Relaxed structures from a DFT study of atomic F adsorbed on Al-terminated θ-CuAl2(001)

They can include metastable forms and reference structures, such as a clean host or a free molecule. Learned potentials proposed many of the starting structures, and made any amorphous part.

A slab (Al64Cu24F), relaxed in rev-vdW-DF2 with the first 48 atoms held:
89
Lattice="12.0884 0 0 0 12.0884 0 0 0 22.5" pbc="T T F"
Al 3.979 0.957 6
Al 10.023 0.957 6
Al 0.957 2.065 6
Al 7.001 2.065 6
Al 5.088 3.979 6
Al 11.132 3.979 6
Al 2.065 5.088 6
Al 8.11 5.088 6
Al 3.979 7.001 6
Al 10.023 7.001 6
Al 0.957 8.11 6
Al 7.001 8.11 6
Al 5.088 10.023 6
Al 11.132 10.023 6
Al 2.065 11.132 6
Al 8.11 11.132 6
Cu 0 0 7.218
Cu 6.044 0 7.218
Cu 3.022 3.022 7.218
Cu 9.066 3.022 7.218
Cu 0 6.044 7.218
Cu 6.044 6.044 7.218
Cu 3.022 9.066 7.218
Cu 9.066 9.066 7.218
Al 2.065 0.957 8.435
Al 8.11 0.957 8.435
Al 5.088 2.065 8.435
Al 11.132 2.065 8.435
Al 0.957 3.979 8.435
Al 7.001 3.979 8.435
Al 3.979 5.088 8.435
Al 10.023 5.088 8.435
Al 2.065 7.001 8.435
Al 8.11 7.001 8.435
Al 5.088 8.11 8.435
Al 11.132 8.11 8.435
Al 0.957 10.023 8.435
Al 7.001 10.023 8.435
Al 3.979 11.132 8.435
Al 10.023 11.132 8.435
Cu 0 0 9.653
Cu 6.044 0 9.653
Cu 3.022 3.022 9.653
Cu 9.066 3.022 9.653
Cu 0 6.044 9.653
Cu 6.044 6.044 9.653
Cu 3.022 9.066 9.653
Cu 9.066 9.066 9.653
Al 3.939 6.962 10.742
Al 8.149 11.172 10.738
Al 3.957 0.958 10.813
Al 10.026 0.959 10.823
Al 0.945 2.077 10.806
Al 6.983 2.075 10.819
Al 5.104 3.97 10.822
Al 11.145 3.966 10.805
Al 2.063 5.085 10.823
Al 8.131 5.086 10.812
Al 10.025 6.979 10.813
Al 0.95 8.127 10.819
Al 6.987 8.126 10.844
Al 5.105 10.008 10.845
Al 11.142 10.005 10.822
Al 2.064 11.153 10.812
Cu 3.024 3.042 12.122
Cu 9.069 2.999 12.121
Cu 0.022 6.041 12.121
Cu 6.073 6.049 12.14
Cu 9.064 9.035 12.139
Cu 3.035 9.094 12.137
Cu 6.014 12.078 12.137
Cu 12.067 12.085 12.123
Al 8.253 6.857 13.049
Al 8.118 0.918 13.104
Al 5.108 2.106 13.105
Al 11.164 2.094 13.102
Al 0.931 3.948 13.103
Al 6.986 3.932 13.106
Al 3.958 5.132 13.101
Al 2.105 6.99 13.105
Al 5.017 8.033 13.052
Al 11.181 8.124 13.106
Al 0.919 10.003 13.106
Al 7.102 10.118 13.066
Al 9.977 11.152 13.099
Al 3.84 11.27 13.05
Al 1.998 1.022 13.155
Al 10.092 5.018 13.155
F 6.058 9.066 14.226

A slab (Al64Cu24F), relaxed in rev-vdW-DF2 with the first 48 atoms held:
89
Lattice="12.0884 0 0 0 12.0884 0 0 0 22.5" pbc="T T F"
Al 3.979 0.957 6
Al 10.023 0.957 6
Al 0.957 2.065 6
Al 7.001 2.065 6
Al 5.088 3.979 6
Al 11.132 3.979 6
Al 2.065 5.088 6
Al 8.11 5.088 6
Al 3.979 7.001 6
Al 10.023 7.001 6
Al 0.957 8.11 6
Al 7.001 8.11 6
Al 5.088 10.023 6
Al 11.132 10.023 6
Al 2.065 11.132 6
Al 8.11 11.132 6
Cu 0 0 7.218
Cu 6.044 0 7.218
Cu 3.022 3.022 7.218
Cu 9.066 3.022 7.218
Cu 0 6.044 7.218
Cu 6.044 6.044 7.218
Cu 3.022 9.066 7.218
Cu 9.066 9.066 7.218
Al 2.065 0.957 8.435
Al 8.11 0.957 8.435
Al 5.088 2.065 8.435
Al 11.132 2.065 8.435
Al 0.957 3.979 8.435
Al 7.001 3.979 8.435
Al 3.979 5.088 8.435
Al 10.023 5.088 8.435
Al 2.065 7.001 8.435
Al 8.11 7.001 8.435
Al 5.088 8.11 8.435
Al 11.132 8.11 8.435
Al 0.957 10.023 8.435
Al 7.001 10.023 8.435
Al 3.979 11.132 8.435
Al 10.023 11.132 8.435
Cu 0 0 9.653
Cu 6.044 0 9.653
Cu 3.022 3.022 9.653
Cu 9.066 3.022 9.653
Cu 0 6.044 9.653
Cu 6.044 6.044 9.653
Cu 3.022 9.066 9.653
Cu 9.066 9.066 9.653
Al 3.971 0.932 10.811
Al 10.009 0.943 10.813
Al 0.947 2.076 10.819
Al 6.992 2.074 10.809
Al 5.098 3.968 10.807
Al 11.142 3.969 10.819
Al 2.094 5.116 10.792
Al 8.108 5.104 10.816
Al 9.998 6.994 10.811
Al 0.945 8.121 10.806
Al 6.976 8.117 10.792
Al 5.095 9.998 10.791
Al 11.14 10.014 10.809
Al 2.082 11.13 10.816
Al 8.111 11.133 10.835
Al 4 7.022 10.887
Cu 0.009 0.001 12.126
Cu 3.023 2.997 12.116
Cu 9.066 3.032 12.126
Cu 12.063 6.045 12.116
Cu 6.014 6.064 12.142
Cu 3.04 9.037 12.141
Cu 9.053 9.076 12.124
Cu 6.053 12.075 12.124
Al 6.849 9.871 13.029
Al 2.132 0.884 13.084
Al 8.147 0.933 13.099
Al 5.127 2.086 13.091
Al 11.178 2.112 13.09
Al 0.949 3.971 13.098
Al 6.965 3.96 13.098
Al 3.918 5.082 13.089
Al 9.949 5.154 13.084
Al 2.058 6.941 13.089
Al 8.086 7.01 13.117
Al 11.151 8.148 13.091
Al 0.937 9.987 13.097
Al 3.988 11.108 13.117
Al 9.999 11.169 13.099
Al 4.982 8.008 13.479
F 4.683 7.715 15.122

A slab (Al64Cu24F), relaxed in rev-vdW-DF2 with the first 48 atoms held:
89
Lattice="12.0884 0 0 0 12.0884 0 0 0 22.5" pbc="T T F"
Al 3.979 0.957 6
Al 10.023 0.957 6
Al 0.957 2.065 6
Al 7.001 2.065 6
Al 5.088 3.979 6
Al 11.132 3.979 6
Al 2.065 5.088 6
Al 8.11 5.088 6
Al 3.979 7.001 6
Al 10.023 7.001 6
Al 0.957 8.11 6
Al 7.001 8.11 6
Al 5.088 10.023 6
Al 11.132 10.023 6
Al 2.065 11.132 6
Al 8.11 11.132 6
Cu 0 0 7.218
Cu 6.044 0 7.218
Cu 3.022 3.022 7.218
Cu 9.066 3.022 7.218
Cu 0 6.044 7.218
Cu 6.044 6.044 7.218
Cu 3.022 9.066 7.218
Cu 9.066 9.066 7.218
Al 2.065 0.957 8.435
Al 8.11 0.957 8.435
Al 5.088 2.065 8.435
Al 11.132 2.065 8.435
Al 0.957 3.979 8.435
Al 7.001 3.979 8.435
Al 3.979 5.088 8.435
Al 10.023 5.088 8.435
Al 2.065 7.001 8.435
Al 8.11 7.001 8.435
Al 5.088 8.11 8.435
Al 11.132 8.11 8.435
Al 0.957 10.023 8.435
Al 7.001 10.023 8.435
Al 3.979 11.132 8.435
Al 10.023 11.132 8.435
Cu 0 0 9.653
Cu 6.044 0 9.653
Cu 3.022 3.022 9.653
Cu 9.066 3.022 9.653
Cu 0 6.044 9.653
Cu 6.044 6.044 9.653
Cu 3.022 9.066 9.653
Cu 9.066 9.066 9.653
Al 3.97 0.949 10.809
Al 10.013 0.946 10.819
Al 0.949 2.09 10.811
Al 6.987 2.079 10.813
Al 5.089 3.977 10.835
Al 11.148 3.98 10.816
Al 2.072 5.113 10.793
Al 8.118 5.097 10.809
Al 3.954 6.994 10.792
Al 10.012 6.99 10.807
Al 6.976 8.117 10.811
Al 5.086 10.007 10.816
Al 11.161 9.994 10.791
Al 2.077 11.143 10.806
Al 8.12 11.142 10.819
Al 0.979 8.087 10.888
Cu 0.001 0.025 12.116
Cu 3.031 3.037 12.124
Cu 9.075 3.022 12.126
Cu 6.031 6.035 12.123
Cu 0.018 6.074 12.141
Cu 2.993 9.049 12.141
Cu 9.042 9.065 12.116
Cu 6.045 12.079 12.127
Al 3.827 5.241 13.03
Al 2.104 0.938 13.091
Al 8.158 0.909 13.09
Al 5.124 2.089 13.1
Al 11.197 2.138 13.084
Al 6.976 3.941 13.099
Al 0.964 4.001 13.117
Al 10.003 5.124 13.098
Al 8.13 6.962 13.091
Al 5.065 8.1 13.117
Al 11.127 8.171 13.089
Al 0.898 10.03 13.089
Al 6.928 9.956 13.084
Al 10.017 11.139 13.098
Al 3.943 11.153 13.097
Al 1.963 7.104 13.478
F 1.66 7.407 15.118
